Relaxed structures from a DFT study of these cases:
- bis(ethylbenzene)molybdenum adsorbed on a full inhibitor layer of acetic acid (bound by AcOH + NH2* → C2H3O2* + NH3; 4.3 per nm²) on amorphous Si3N4 with 4.3 NH2 and 4.3 NH per nm²
- the reaction [C2H3O2]* + Mo(PhEt)2 → [C2H3O2]Mo(PhEt)* + PhEt (Mo(PhEt)2 = bis(ethylbenzene)molybdenum) at a full inhibitor layer of acetic acid (bound by AcOH + NH2* → C2H3O2* + NH3; 4.3 per nm²) on amorphous Si3N4 with 4.3 NH2 and 4.3 NH per nm²
- bis(ethylbenzene)molybdenum adsorbed on a full inhibitor layer of acetic acid (bound by AcOH + NH2* → C2H3O2* + NH3; 4.3 per nm²), less one molecule per cell, on amorphous Si3N4 with 4.3 NH2 and 4.3 NH per nm²
- the reaction [C2H3O2]* + Mo(PhEt)2 → [C2H3O2]Mo(PhEt)* + PhEt (Mo(PhEt)2 = bis(ethylbenzene)molybdenum) at a full inhibitor layer of acetic acid (bound by AcOH + NH2* → C2H3O2* + NH3; 4.3 per nm²), less one molecule per cell, on amorphous Si3N4 with 4.3 NH2 and 4.3 NH per nm²
- the reaction Mo(PhEt)2 → Mo(PhEt)* + PhEt (Mo(PhEt)2 = bis(ethylbenzene)molybdenum) at a full inhibitor layer of acetic acid (bound by AcOH + NH2* → C2H3O2* + NH3; 4.3 per nm²), less one molecule per cell, on amorphous Si3N4 with 4.3 NH2 and 4.3 NH per nm²

They can include metastable forms and reference structures, such as a clean host or a free molecule. Learned potentials proposed many of the starting structures, and made any amorphous part.

A slab (C24H52MoN42O8Si31), relaxed in r2SCAN+rVV10 with the first 39 atoms held:
158
Lattice="10.7284 0 0 0.5929 10.8538 0 0 0 27.5" pbc="T T F"
H 2.188 4.547 6
H 5.754 2.33 6.18
H 10.494 4.261 6.169
H 3.997 7.335 6.398
H 6.981 8.052 6.417
H 3.483 2.948 6.589
H 6.258 10.457 6.727
H 5.228 4.859 6.786
Si 1.007 4.577 6.898
H 1.956 8.568 7.009
H 10.335 1.802 7.178
N 3.734 6.919 7.282
Si 5.192 1.868 7.478
N 3.711 2.662 7.536
N 8.811 6.255 7.483
H 2.967 10.382 7.474
N 5.474 0.144 7.553
H 8.732 0.884 7.605
H 11.187 8.916 7.608
N 0.959 6.191 7.706
Si 7.428 7.49 7.714
N 8.138 0.096 7.828
Si 4.791 5.75 7.882
Si 2.231 7.385 7.867
N 10.335 8.554 8.019
N 1.193 3.546 8.275
Si 10.277 6.88 8.401
N 3.258 10.443 8.433
Si 10.619 2.415 8.501
N 6.178 6.616 8.522
Si 6.697 0.455 8.707
N 6.376 2.136 8.839
Si 2.889 3.427 8.774
Si 9.291 9.658 8.783
Si 8.696 4.95 8.914
N 7.897 8.588 8.904
N 9.094 3.269 8.985
N 3.942 4.813 9.137
N 2.371 7.853 9.543
Si 2.258 0.795 9.616
N 0.537 1.139 9.564
Si 3.48 9.261 9.636
Si 7.491 3.035 9.84
N 9.802 5.958 9.785
N 7.27 4.743 9.881
N 3.081 2.263 9.994
N 4.975 8.637 10.027
Si 6.634 8.918 10.031
Si 6.42 6.198 10.211
N 7.102 10.529 10.339
N 9.641 10.512 10.316
Si 3.936 5.09 10.829
N 3.41 10.56 10.814
Si 10.516 0.268 10.901
Si 1.965 7.072 11.106
N 7.048 7.585 11.072
N 5.012 6.291 11.242
N 2.308 5.343 11.279
Si 10.044 5.739 11.445
N 7.752 2.485 11.472
Si 8.421 10.313 11.511
Si 3.669 2.452 11.609
N 4.663 3.794 11.634
Si 4.698 7.942 11.64
N 0.955 9.683 11.618
N 11.109 7.056 11.744
N 10.528 4.101 11.812
N 4.74 1.259 12.192
N 3.03 7.996 12.152
N 10.477 1.364 12.269
Si 9.398 2.765 12.337
Si 1.443 4.23 12.315
Si 4.37 10.707 12.263
Si 10.633 8.566 12.433
N 8.951 8.844 12.377
Si 6.445 1.724 12.503
N 8.723 6.001 12.494
Si 7.934 7.479 12.493
N 2.226 2.699 12.561
H 4.893 4.101 12.577
N 5.263 9.281 12.609
Si 2.129 9.365 12.85
N 7.363 0.355 12.871
Si 1.267 1.395 13.184
N 2.925 10.842 13.322
H 8.696 5.457 13.35
H 5.655 9.178 13.535
O 6.224 2.742 13.839
H 7.939 10.752 13.768
N 8.945 3.058 13.946
O 1.348 4.941 13.86
O 6.975 7.538 13.87
N 0.853 8.807 13.879
H 8.141 3.626 14.157
O 3.56 5.051 14.226
H 9.669 3.158 14.644
C 2.418 5.264 14.589
H 0.936 8.156 14.645
O 0.722 1.848 14.684
C 6.849 6.666 14.897
C 5.954 2.185 15.038
O 7.54 5.682 15.019
O 5.746 0.997 15.168
H 3.345 2.439 15.177
H 8.496 9.343 15.33
H 4.834 6.54 15.39
C 1.33 2.375 15.771
C 5.724 7.023 15.807
H 5.566 8.099 15.85
H 2.876 0.9 15.857
H 5.256 3.992 15.907
C 2.069 5.865 15.912
H 1.126 6.406 15.871
C 2.752 1.976 15.971
H 9.813 7.347 16.026
C 5.944 3.18 16.149
H 6.932 3.632 16.243
H 0.986 10.537 16.195
H 2.873 6.503 16.267
C 8.387 8.956 16.337
O 0.71 3.124 16.482
H 1.922 5.046 16.622
H 9.392 1.404 16.722
C 9.159 7.836 16.743
H 5.917 6.627 16.802
H 3.105 2.315 16.941
H 2.233 8.613 16.857
H 6.921 10.436 16.943
H 8.91 4.779 17.04
H 5.662 2.691 17.078
C 0.637 10.656 17.216
C 7.498 9.573 17.254
C 9.775 0.766 17.51
H 3.858 10.303 17.745
C 2.257 8.84 17.927
H 10.819 6.103 17.974
C 9.09 4.824 18.116
C 9.081 7.335 18.067
H 4.425 8.667 18.088
Mo 9.591 9.583 18.129
C 1.15 9.806 18.233
C 3.636 9.39 18.302
H 9.661 3.939 18.398
C 9.846 6.108 18.472
H 2.079 7.899 18.459
H 8.121 4.798 18.623
C 7.413 9.083 18.579
C 9.278 0.88 18.829
C 8.208 7.981 18.984
H 8.501 1.604 19.051
H 6.757 9.569 19.293
H 3.679 9.633 19.366
H 10.042 6.145 19.548
C 0.629 9.919 19.547
C 9.759 0.02 19.846
H 8.153 7.621 20.006
H 1.002 9.263 20.327
H 9.361 0.093 20.852

A slab (C24H52MoN42O8Si31), relaxed in r2SCAN+rVV10 with the first 39 atoms held:
158
Lattice="10.7284 0 0 0.5929 10.8538 0 0 0 27.5" pbc="T T F"
H 2.188 4.547 6
H 5.754 2.33 6.18
H 10.494 4.261 6.169
H 3.997 7.335 6.398
H 6.981 8.052 6.417
H 3.483 2.948 6.589
H 6.258 10.457 6.727
H 5.228 4.859 6.786
Si 1.007 4.577 6.898
H 1.956 8.568 7.009
H 10.335 1.802 7.178
N 3.734 6.919 7.282
Si 5.192 1.868 7.478
N 3.711 2.662 7.536
N 8.811 6.255 7.483
H 2.967 10.382 7.474
N 5.474 0.144 7.553
H 8.732 0.884 7.605
H 11.187 8.916 7.608
N 0.959 6.191 7.706
Si 7.428 7.49 7.714
N 8.138 0.096 7.828
Si 4.791 5.75 7.882
Si 2.231 7.385 7.867
N 10.335 8.554 8.019
N 1.193 3.546 8.275
Si 10.277 6.88 8.401
N 3.258 10.443 8.433
Si 10.619 2.415 8.501
N 6.178 6.616 8.522
Si 6.697 0.455 8.707
N 6.376 2.136 8.839
Si 2.889 3.427 8.774
Si 9.291 9.658 8.783
Si 8.696 4.95 8.914
N 7.897 8.588 8.904
N 9.094 3.269 8.985
N 3.942 4.813 9.137
N 2.371 7.853 9.543
Si 2.258 0.795 9.617
N 0.538 1.148 9.577
Si 3.476 9.263 9.638
Si 7.488 3.032 9.842
N 9.801 5.958 9.783
N 7.274 4.742 9.893
N 3.093 2.258 9.983
N 4.974 8.643 10.023
Si 6.632 8.919 10.03
Si 6.42 6.2 10.212
N 7.107 10.528 10.339
N 9.649 10.52 10.315
Si 3.94 5.086 10.831
N 3.4 10.559 10.817
Si 10.518 0.278 10.916
Si 1.971 7.066 11.102
N 7.037 7.59 11.077
N 5.011 6.291 11.241
N 2.309 5.339 11.272
Si 10.04 5.746 11.445
N 7.747 2.463 11.474
Si 8.431 10.31 11.503
Si 3.672 2.449 11.599
N 4.672 3.789 11.632
Si 4.702 7.945 11.635
N 0.946 9.69 11.636
N 11.112 7.053 11.729
N 10.529 4.105 11.793
N 3.031 7.996 12.144
N 4.736 1.248 12.177
N 10.467 1.374 12.295
Si 9.404 2.793 12.312
Si 1.445 4.226 12.304
Si 4.353 10.707 12.272
Si 10.635 8.552 12.426
N 8.953 8.837 12.366
Si 6.437 1.693 12.497
N 2.223 2.694 12.529
N 8.745 6.027 12.518
Si 7.925 7.484 12.503
H 4.901 4.096 12.576
N 5.255 9.285 12.612
N 7.391 0.349 12.883
Si 2.128 9.357 12.853
Si 1.276 1.415 13.212
H 8.492 5.311 13.193
N 2.91 10.839 13.331
H 5.631 9.183 13.544
H 7.812 10.654 13.714
O 6.221 2.644 13.882
N 8.976 3.27 13.885
O 1.322 4.874 13.872
O 6.973 7.583 13.876
N 0.862 8.754 13.875
H 8.03 3.359 14.219
O 3.539 5.023 14.173
H 9.637 3.808 14.427
C 2.416 5.025 14.636
H 0.966 8.063 14.606
O 0.965 1.969 14.74
O 6.961 5.492 14.719
C 6.558 6.627 14.745
H 9.155 1.021 14.86
C 5.736 2.05 15.005
O 5.578 0.852 15.083
H 4.596 7.288 15.124
H 10.9 10.573 15.101
H 9.399 9.034 15.297
H 9.949 6.61 15.473
C 9.878 0.61 15.568
H 4.847 3.843 15.699
C 5.527 7.161 15.685
C 0.199 1.635 15.807
C 5.451 3.025 16.095
C 2.1 5.156 16.085
H 5.833 8.13 16.077
C 9.03 8.463 16.139
H 1.328 5.91 16.26
C 9.359 7.092 16.251
H 1.9 9.859 16.254
H 6.388 3.475 16.432
H 1.7 4.198 16.436
H 2.664 8.292 16.443
H 9.399 0.342 16.505
H 5.361 6.456 16.495
H 8.477 4.365 16.612
H 3.001 5.405 16.64
H 4.324 10.179 16.612
O 0.4 2.196 16.857
H 4.956 2.517 16.918
H 10.161 4.651 16.969
C 2.407 9.215 16.975
H 7.969 10.134 17.042
C 8.227 9.084 17.125
C 9.151 4.826 17.347
C 8.878 6.306 17.334
C 3.684 9.91 17.455
H 3.436 10.829 17.99
C 1.471 8.885 18.106
H 4.25 9.267 18.134
Mo 10.008 8.136 18.189
C 7.751 8.321 18.218
H 0.087 0.045 18.279
H 2.083 6.812 18.274
C 8.072 6.943 18.314
H 9.323 3.091 18.605
C 8.991 4.126 18.688
C 1.458 7.591 18.694
C 0.667 9.897 18.694
H 7.952 4.124 19.025
H 7.15 8.792 18.987
H 7.717 6.378 19.167
H 9.593 4.618 19.455
C 0.656 7.305 19.821
C 10.585 9.616 19.818
H 9.957 10.394 20.237
H 0.663 6.311 20.251
C 10.569 8.316 20.381
H 9.937 8.099 21.234

A slab (C8H32N42O8Si31), relaxed in r2SCAN+rVV10 with the first 39 atoms held:
121
Lattice="10.7284 0 0 0.5929 10.8538 0 0 0 25" pbc="T T F"
H 2.188 4.547 6
H 5.754 2.33 6.18
H 10.494 4.261 6.169
H 3.997 7.335 6.398
H 6.981 8.052 6.418
H 3.483 2.948 6.589
H 6.258 10.457 6.727
H 5.228 4.859 6.786
Si 1.007 4.577 6.898
H 1.956 8.568 7.009
H 10.335 1.802 7.179
N 3.734 6.919 7.282
Si 5.192 1.868 7.478
N 3.711 2.662 7.536
N 8.811 6.255 7.483
H 2.967 10.382 7.474
N 5.474 0.144 7.553
H 8.732 0.884 7.606
H 11.187 8.916 7.608
N 0.959 6.191 7.706
Si 7.428 7.49 7.714
N 8.138 0.096 7.828
Si 4.791 5.75 7.882
Si 2.231 7.385 7.867
N 10.335 8.554 8.019
N 1.193 3.546 8.275
Si 10.277 6.88 8.401
N 3.258 10.443 8.433
Si 10.619 2.415 8.501
N 6.178 6.616 8.522
Si 6.697 0.455 8.707
N 6.376 2.136 8.839
Si 2.889 3.427 8.774
Si 9.291 9.658 8.783
Si 8.696 4.95 8.914
N 7.897 8.588 8.904
N 9.094 3.269 8.985
N 3.942 4.813 9.137
N 2.371 7.853 9.543
Si 2.258 0.795 9.617
N 0.538 1.146 9.573
Si 3.478 9.263 9.637
Si 7.49 3.032 9.841
N 9.799 5.96 9.782
N 7.273 4.742 9.891
N 3.088 2.26 9.986
N 4.976 8.642 10.024
Si 6.635 8.919 10.033
Si 6.422 6.2 10.214
N 7.108 10.528 10.339
N 9.649 10.52 10.314
Si 3.938 5.087 10.83
N 3.401 10.559 10.815
Si 10.519 0.279 10.914
Si 1.969 7.066 11.102
N 7.04 7.59 11.082
N 5.012 6.29 11.241
N 2.31 5.34 11.276
Si 10.037 5.744 11.443
N 7.749 2.462 11.472
Si 8.432 10.314 11.504
Si 3.667 2.45 11.603
N 4.665 3.791 11.637
Si 4.701 7.944 11.635
N 0.945 9.695 11.642
N 11.11 7.054 11.727
N 10.528 4.103 11.788
N 3.032 7.996 12.142
N 4.736 1.25 12.176
N 10.47 1.375 12.288
Si 9.405 2.793 12.314
Si 1.442 4.226 12.306
Si 4.354 10.707 12.271
Si 10.638 8.553 12.43
N 8.957 8.842 12.368
Si 6.437 1.701 12.493
N 2.224 2.697 12.542
N 8.734 6.018 12.51
Si 7.933 7.486 12.505
H 4.897 4.096 12.58
N 5.258 9.284 12.611
N 7.389 0.356 12.884
Si 2.129 9.356 12.853
Si 1.271 1.413 13.218
H 8.559 5.335 13.242
N 2.911 10.84 13.327
H 5.603 9.173 13.554
H 7.802 10.658 13.711
O 6.225 2.674 13.864
N 8.992 3.266 13.887
O 1.29 4.893 13.86
O 6.997 7.591 13.895
N 0.875 8.73 13.878
H 8.062 3.264 14.269
O 3.489 5.084 14.253
H 9.649 3.783 14.452
H 1.014 7.962 14.521
H 9.345 0.595 14.698
O 0.932 1.958 14.737
C 2.343 5.106 14.658
C 6.745 6.703 14.889
C 5.731 2.095 14.995
O 7.329 5.657 15.01
O 5.552 0.902 15.079
H 4.706 7.1 15.238
H 11.129 10.496 15.55
C 9.917 0.539 15.627
C 10.769 1.755 15.744
H 4.791 3.857 15.683
C 5.65 7.187 15.786
C 5.467 3.092 16.069
C 1.943 5.337 16.078
H 1.15 6.084 16.138
H 5.797 8.234 16.052
H 6.396 3.604 16.328
H 9.248 0.475 16.481
H 1.516 4.405 16.463
O 10.737 2.545 16.651
H 2.8 5.64 16.673
H 5.598 6.565 16.676
H 5.044 2.593 16.937

A slab (C8H32N42O8Si31), relaxed in r2SCAN+rVV10 with the first 39 atoms held:
121
Lattice="10.7284 0 0 0.5929 10.8538 0 0 0 25" pbc="T T F"
H 2.188 4.547 6
H 5.754 2.33 6.18
H 10.494 4.261 6.169
H 3.997 7.335 6.398
H 6.981 8.052 6.418
H 3.483 2.948 6.589
H 6.258 10.457 6.727
H 5.228 4.859 6.786
Si 1.007 4.577 6.898
H 1.956 8.568 7.009
H 10.335 1.802 7.179
N 3.734 6.919 7.282
Si 5.192 1.868 7.478
N 3.711 2.662 7.536
N 8.811 6.255 7.483
H 2.967 10.382 7.474
N 5.474 0.144 7.553
H 8.732 0.884 7.606
H 11.187 8.916 7.608
N 0.959 6.191 7.706
Si 7.428 7.49 7.714
N 8.138 0.096 7.828
Si 4.791 5.75 7.882
Si 2.231 7.385 7.867
N 10.335 8.554 8.019
N 1.193 3.546 8.275
Si 10.277 6.88 8.401
N 3.258 10.443 8.433
Si 10.619 2.415 8.501
N 6.178 6.616 8.522
Si 6.697 0.455 8.707
N 6.376 2.136 8.839
Si 2.889 3.427 8.774
Si 9.291 9.658 8.783
Si 8.696 4.95 8.914
N 7.897 8.588 8.904
N 9.094 3.269 8.985
N 3.942 4.813 9.137
N 2.371 7.853 9.543
Si 2.26 0.795 9.616
N 0.54 1.139 9.562
Si 3.483 9.261 9.634
Si 7.492 3.035 9.837
N 9.796 5.962 9.787
N 7.27 4.742 9.881
N 3.079 2.266 9.998
N 4.978 8.634 10.023
Si 6.637 8.918 10.034
Si 6.421 6.197 10.211
N 7.104 10.53 10.34
N 9.643 10.517 10.313
Si 3.934 5.09 10.829
N 3.417 10.56 10.81
Si 10.519 0.27 10.898
Si 1.966 7.07 11.105
N 7.051 7.582 11.077
N 5.013 6.289 11.24
N 2.308 5.342 11.284
Si 10.041 5.739 11.444
N 7.756 2.484 11.466
Si 8.424 10.317 11.511
Si 3.665 2.453 11.616
N 4.657 3.797 11.638
Si 4.698 7.94 11.637
N 0.96 9.685 11.613
N 11.11 7.053 11.743
N 10.525 4.102 11.805
N 3.032 7.996 12.146
N 4.742 1.261 12.197
N 10.482 1.364 12.267
Si 9.401 2.762 12.33
Si 1.438 4.23 12.32
Si 4.376 10.707 12.261
Si 10.642 8.567 12.427
N 8.962 8.848 12.367
Si 6.449 1.731 12.505
N 8.717 5.997 12.502
Si 7.944 7.487 12.494
N 2.225 2.702 12.573
H 4.904 4.103 12.577
N 5.263 9.278 12.605
Si 2.135 9.365 12.845
N 7.354 0.351 12.872
Si 1.268 1.388 13.19
N 2.932 10.841 13.316
H 8.781 5.515 13.394
H 5.685 9.182 13.517
O 6.223 2.775 13.815
H 7.987 10.777 13.782
N 8.948 3.031 13.94
O 1.315 4.924 13.87
O 7 7.572 13.884
N 0.864 8.796 13.872
H 8.188 3.646 14.174
O 3.509 5.163 14.285
C 2.35 5.285 14.632
H 0.966 8.117 14.611
O 0.712 1.793 14.698
H 9.638 2.971 14.674
C 5.968 2.264 15.041
C 6.979 6.799 14.991
O 5.806 1.08 15.229
H 3.278 2.507 15.155
O 7.787 5.928 15.212
H 4.906 6.914 15.356
H 2.974 0.913 15.799
C 1.296 2.237 15.834
H 5.198 4.089 15.801
H 0.968 6.328 15.906
C 5.834 7.158 15.882
C 2.76 1.971 15.955
C 1.921 5.804 15.97
C 5.919 3.322 16.093
H 5.837 8.231 16.084
H 6.892 3.813 16.162
H 2.695 6.433 16.405
H 1.748 4.944 16.625
O 0.624 2.81 16.653
H 5.889 6.597 16.811
H 3.124 2.302 16.923
H 5.654 2.881 17.049

A slab (C8H32N42O8Si31), relaxed in r2SCAN+rVV10 with the first 39 atoms held:
121
Lattice="10.7284 0 0 0.5929 10.8538 0 0 0 25" pbc="T T F"
H 2.188 4.547 6
H 5.754 2.33 6.18
H 10.494 4.261 6.169
H 3.997 7.335 6.398
H 6.981 8.052 6.418
H 3.483 2.948 6.589
H 6.258 10.457 6.727
H 5.228 4.859 6.786
Si 1.007 4.577 6.898
H 1.956 8.568 7.009
H 10.335 1.802 7.179
N 3.734 6.919 7.282
Si 5.192 1.868 7.478
N 3.711 2.662 7.536
N 8.811 6.255 7.483
H 2.967 10.382 7.474
N 5.474 0.144 7.553
H 8.732 0.884 7.606
H 11.187 8.916 7.608
N 0.959 6.191 7.706
Si 7.428 7.49 7.714
N 8.138 0.096 7.828
Si 4.791 5.75 7.882
Si 2.231 7.385 7.867
N 10.335 8.554 8.019
N 1.193 3.546 8.275
Si 10.277 6.88 8.401
N 3.258 10.443 8.433
Si 10.619 2.415 8.501
N 6.178 6.616 8.522
Si 6.697 0.455 8.707
N 6.376 2.136 8.839
Si 2.889 3.427 8.774
Si 9.291 9.658 8.783
Si 8.696 4.95 8.914
N 7.897 8.588 8.904
N 9.094 3.269 8.985
N 3.942 4.813 9.137
N 2.371 7.853 9.543
Si 2.258 0.795 9.617
N 0.538 1.145 9.573
Si 3.479 9.262 9.638
Si 7.491 3.032 9.839
N 9.798 5.961 9.781
N 7.273 4.741 9.889
N 3.088 2.261 9.988
N 4.977 8.642 10.026
Si 6.636 8.919 10.033
Si 6.422 6.199 10.214
N 7.107 10.529 10.34
N 9.648 10.519 10.316
Si 3.938 5.087 10.83
N 3.403 10.56 10.815
Si 10.518 0.278 10.914
Si 1.969 7.066 11.103
N 7.041 7.59 11.083
N 5.012 6.289 11.241
N 2.31 5.34 11.28
Si 10.037 5.744 11.44
N 7.752 2.46 11.468
Si 8.43 10.317 11.508
Si 3.664 2.45 11.606
N 4.661 3.792 11.639
Si 4.702 7.943 11.636
N 0.946 9.694 11.642
N 11.109 7.054 11.726
N 10.528 4.102 11.779
N 3.033 7.995 12.143
N 4.735 1.252 12.182
N 10.468 1.373 12.288
Si 9.407 2.794 12.309
Si 1.439 4.223 12.304
Si 4.355 10.706 12.271
Si 10.636 8.554 12.429
N 8.955 8.845 12.372
Si 6.436 1.707 12.49
N 2.22 2.695 12.544
N 8.728 6.013 12.501
Si 7.933 7.486 12.505
H 4.892 4.097 12.582
N 5.261 9.283 12.613
N 7.384 0.361 12.888
Si 2.13 9.354 12.854
Si 1.27 1.408 13.219
H 8.607 5.358 13.268
N 2.912 10.836 13.328
H 5.576 9.16 13.565
H 7.787 10.661 13.711
O 6.238 2.704 13.846
N 9.001 3.276 13.882
O 1.267 4.889 13.856
O 6.983 7.566 13.888
N 0.872 8.733 13.878
H 8.08 3.245 14.282
O 3.457 5.07 14.3
H 9.663 3.782 14.45
H 1.005 7.976 14.534
H 9.332 0.594 14.687
O 0.928 1.941 14.742
C 2.302 5.104 14.677
C 5.777 2.15 15.003
C 6.881 6.741 14.96
O 5.582 0.963 15.112
O 7.636 5.826 15.171
H 4.799 6.87 15.275
C 9.894 0.538 15.623
H 11.098 10.49 15.561
C 10.76 1.745 15.744
H 4.847 3.909 15.712
C 5.716 7.113 15.82
H 5.718 8.184 16.027
C 5.572 3.172 16.068
C 1.865 5.35 16.084
H 1.016 6.036 16.112
H 6.505 3.713 16.244
H 9.216 0.489 16.471
H 1.496 4.4 16.487
O 10.732 2.533 16.654
H 2.689 5.722 16.687
H 5.742 6.546 16.747
H 5.224 2.693 16.978

A slab (C16H42MoN42O8Si31), relaxed in r2SCAN+rVV10 with the first 39 atoms held:
140
Lattice="10.7284 0 0 0.5929 10.8538 0 0 0 27.5" pbc="T T F"
H 2.188 4.547 6
H 5.754 2.33 6.18
H 10.494 4.261 6.169
H 3.997 7.335 6.398
H 6.981 8.052 6.417
H 3.483 2.948 6.589
H 6.258 10.457 6.727
H 5.228 4.859 6.786
Si 1.007 4.577 6.898
H 1.956 8.568 7.009
H 10.335 1.802 7.178
N 3.734 6.919 7.282
Si 5.192 1.868 7.478
N 3.711 2.662 7.536
N 8.811 6.255 7.483
H 2.967 10.382 7.474
N 5.474 0.144 7.553
H 8.732 0.884 7.605
H 11.187 8.916 7.608
N 0.959 6.191 7.706
Si 7.428 7.49 7.714
N 8.138 0.096 7.828
Si 4.791 5.75 7.882
Si 2.231 7.385 7.867
N 10.335 8.554 8.019
N 1.193 3.546 8.275
Si 10.277 6.88 8.401
N 3.258 10.443 8.433
Si 10.619 2.415 8.501
N 6.178 6.616 8.522
Si 6.697 0.455 8.707
N 6.376 2.136 8.839
Si 2.889 3.427 8.774
Si 9.291 9.658 8.783
Si 8.696 4.95 8.914
N 7.897 8.588 8.904
N 9.094 3.269 8.985
N 3.942 4.813 9.137
N 2.371 7.853 9.543
Si 2.256 0.797 9.617
N 0.537 1.136 9.55
Si 3.485 9.26 9.629
Si 7.494 3.035 9.827
N 9.799 5.975 9.791
N 7.27 4.741 9.879
N 3.057 2.276 10.016
N 4.979 8.631 10.025
Si 6.637 8.912 10.032
Si 6.422 6.195 10.213
N 7.095 10.528 10.327
N 9.643 10.522 10.31
Si 3.919 5.083 10.833
N 3.42 10.554 10.8
Si 10.513 0.298 10.902
Si 1.962 7.063 11.112
N 7.047 7.582 11.085
N 5.009 6.279 11.234
N 2.292 5.335 11.298
N 7.751 2.48 11.452
Si 10.037 5.759 11.454
Si 8.417 10.339 11.492
Si 4.704 7.929 11.631
N 0.957 9.709 11.623
Si 3.607 2.449 11.657
N 4.608 3.793 11.676
N 10.522 4.115 11.778
N 11.111 7.078 11.781
N 3.033 7.983 12.148
N 4.725 1.264 12.186
Si 4.382 10.695 12.246
N 10.452 1.378 12.253
Si 9.413 2.785 12.293
Si 1.418 4.208 12.339
Si 10.632 8.605 12.429
N 8.951 8.874 12.372
Si 6.417 1.748 12.45
N 8.714 6.008 12.503
Si 7.943 7.496 12.506
N 2.179 2.67 12.633
H 4.859 4.116 12.606
N 5.293 9.266 12.596
Si 2.168 9.372 12.81
N 7.335 0.386 12.852
Si 1.228 1.335 13.336
H 8.683 5.344 13.278
N 2.979 10.799 13.305
H 5.496 9.12 13.576
H 7.692 10.676 13.654
O 6.254 2.802 13.776
N 9.028 3.315 13.883
O 1.264 4.834 13.906
O 6.982 7.524 13.895
N 0.878 8.852 13.92
H 8.166 3.03 14.312
H 9.796 3.207 14.539
O 3.42 5.046 14.5
H 0.995 8.012 14.476
H 8.711 1.034 14.718
O 0.701 1.359 14.826
C 2.265 4.825 14.801
H 9.779 10.202 14.868
C 5.923 2.289 14.982
O 5.77 1.102 15.15
C 7.525 7.425 15.129
O 8.719 7.419 15.318
C 8.786 0.214 15.424
H 5.048 4.058 15.746
H 4.63 10.307 15.772
H 8.402 10.761 15.797
H 5.675 6.675 15.895
H 3.147 8.444 15.852
C 5.814 3.335 16.04
H 1.564 3.387 16.147
H 6.762 3.872 16.118
Mo 0.86 10.382 16.058
C 1.785 4.462 16.169
C 6.473 7.358 16.191
H 6.026 8.351 16.302
H 3.508 1.001 16.373
H 0.846 4.966 16.399
H 0.954 7.398 16.538
C 2.532 8.935 16.605
C 9.524 0.715 16.706
C 4.237 10.809 16.659
H 2.54 4.677 16.921
C 1.251 8.365 16.924
H 5.577 2.874 16.995
C 2.915 10.225 17.017
H 6.912 7.063 17.14
H 5.612 0.228 17.528
O 9.038 1.502 17.468
C 5.226 10.703 17.822
C 1.42 0.093 17.853
C 11.157 9.035 17.852
H 1.666 1.093 18.186
H 10.215 8.603 18.164
H 5.335 9.666 18.15
C 0.841 10.298 18.333
H 4.285 0.422 18.684
H 10.292 0.015 18.946

A slab (C8H32N42O8Si31), relaxed in r2SCAN+rVV10 with the first 39 atoms held:
121
Lattice="10.7284 0 0 0.5929 10.8538 0 0 0 25" pbc="T T F"
H 2.188 4.547 6
H 5.754 2.33 6.18
H 10.494 4.261 6.169
H 3.997 7.335 6.398
H 6.981 8.052 6.418
H 3.483 2.948 6.589
H 6.258 10.457 6.727
H 5.228 4.859 6.786
Si 1.007 4.577 6.898
H 1.956 8.568 7.009
H 10.335 1.802 7.179
N 3.734 6.919 7.282
Si 5.192 1.868 7.478
N 3.711 2.662 7.536
N 8.811 6.255 7.483
H 2.967 10.382 7.474
N 5.474 0.144 7.553
H 8.732 0.884 7.606
H 11.187 8.916 7.608
N 0.959 6.191 7.706
Si 7.428 7.49 7.714
N 8.138 0.096 7.828
Si 4.791 5.75 7.882
Si 2.231 7.385 7.867
N 10.335 8.554 8.019
N 1.193 3.546 8.275
Si 10.277 6.88 8.401
N 3.258 10.443 8.433
Si 10.619 2.415 8.501
N 6.178 6.616 8.522
Si 6.697 0.455 8.707
N 6.376 2.136 8.839
Si 2.889 3.427 8.774
Si 9.291 9.658 8.783
Si 8.696 4.95 8.914
N 7.897 8.588 8.904
N 9.094 3.269 8.985
N 3.942 4.813 9.137
N 2.371 7.853 9.543
Si 2.26 0.795 9.617
N 0.539 1.142 9.568
Si 3.483 9.262 9.636
Si 7.491 3.034 9.837
N 9.797 5.962 9.787
N 7.271 4.742 9.883
N 3.084 2.262 9.991
N 4.978 8.637 10.028
Si 6.638 8.917 10.035
Si 6.419 6.197 10.212
N 7.106 10.528 10.34
N 9.645 10.517 10.317
Si 3.933 5.091 10.829
N 3.411 10.559 10.813
Si 10.519 0.272 10.907
Si 1.964 7.07 11.103
N 7.054 7.58 11.077
N 5.011 6.291 11.24
N 2.301 5.341 11.271
Si 10.038 5.74 11.445
N 7.755 2.481 11.467
Si 8.424 10.317 11.512
Si 3.672 2.451 11.607
N 4.661 3.796 11.63
Si 4.694 7.941 11.639
N 0.955 9.687 11.625
N 11.108 7.052 11.746
N 10.52 4.102 11.809
N 3.028 7.997 12.146
N 4.745 1.255 12.182
N 10.487 1.367 12.281
Si 9.398 2.759 12.323
Si 1.44 4.225 12.304
Si 4.373 10.707 12.263
Si 10.639 8.565 12.432
N 8.958 8.846 12.374
Si 6.446 1.726 12.507
N 2.223 2.701 12.546
N 8.717 5.995 12.505
Si 7.942 7.484 12.496
H 4.907 4.098 12.57
N 5.264 9.276 12.609
N 7.362 0.355 12.874
Si 2.132 9.364 12.851
Si 1.29 1.397 13.192
N 2.93 10.839 13.32
H 8.763 5.494 13.386
H 5.637 9.172 13.542
O 6.201 2.768 13.812
H 7.948 10.755 13.774
N 8.944 3.029 13.935
O 1.338 4.9 13.87
O 7 7.556 13.89
N 0.864 8.782 13.881
O 3.538 5.276 14.14
H 8.154 3.596 14.193
H 9.654 2.989 14.646
C 2.403 5.299 14.569
H 0.974 8.072 14.59
O 0.744 1.787 14.73
C 5.833 2.247 15.011
C 6.963 6.775 14.989
O 5.723 1.057 15.191
O 7.767 5.901 15.221
H 4.887 6.885 15.314
O 2.667 2.447 15.705
H 4.922 4.046 15.65
C 1.486 2.219 15.769
C 5.802 7.128 15.863
C 5.628 3.309 16.038
C 2.057 5.765 15.954
H 0.986 5.908 16.084
H 5.799 8.199 16.071
H 6.574 3.827 16.212
H 2.599 6.683 16.18
H 2.405 4.999 16.652
H 10.644 3.203 16.82
H 5.837 6.557 16.786
C 0.638 2.4 16.994
H 5.251 2.867 16.954
H 10.793 1.493 17.184
H 1.259 2.649 17.85
